Relaxed structures from a DFT study of these cases:
- the sublimation WOCl4(s) → WOCl4(g); chain structure, 1 formula unit per primitive cell
- the sublimation 2 WOCl4(s) → W2Cl8O2(g); chain structure, 1 formula unit per primitive cell
- gaseous WOCl4 in the saturated vapor over solid WOCl4; chain structure, 1 formula unit per primitive cell
- gaseous W2Cl8O2 in the saturated vapor over solid WOCl4; chain structure, 1 formula unit per primitive cell
- gaseous W2Cl8O2, the dimer of WOCl4; 1 formula unit per primitive cell

They can include metastable forms, forms that only their symmetry keeps from distorting, and reference structures, such as a clean host or a free molecule. Many lattices were held, and may come from another functional.

The crystal (WOCl4), relaxed in rev-vdW-DF2 with the lattice free:
{"group": "I4", "cell": {"a": 8.489, "c": 3.891}, "sites": [["Cl", "8c", 0.0706, 0.7397, 0.9256], ["O", "2a", 0, 0, 0.4458], ["W", "2a", 0, 0, 0.9912]]}

A free molecule (8 Cl, 2 O and 2 W atoms), relaxed in rev-vdW-DF2:
12
pbc="F F F"
O 2.645 0.081 -2.772
Cl -0.426 -1.271 3.139
Cl -0.935 1.804 2.743
Cl -3.151 1.162 0.61
Cl -2.642 -1.913 1.006
Cl 2.565 -1.206 0.061
Cl 2.045 1.933 -0.343
Cl -0.217 1.278 -2.521
Cl 0.303 -1.861 -2.117
O -0.237 -0.007 0.248
W -1.421 -0.044 1.489
W 1.472 0.045 -1.543

A free molecule (8 Cl, 2 O and 2 W atoms), relaxed in rev-vdW-DF2:
12
pbc="F F F"
O -2.18 2.144 2.307
Cl 3.254 -1.101 -0.342
Cl 0.931 -3.214 -0.233
Cl -0.39 -1.896 -2.758
Cl 1.935 0.214 -2.874
Cl 0.848 1.419 2.345
Cl -1.399 -0.868 2.244
Cl -2.727 0.548 -0.308
Cl -0.481 2.837 -0.208
O 0.246 -0.131 -0.219
W 1.152 -1.174 -1.235
W -1.19 1.22 1.279
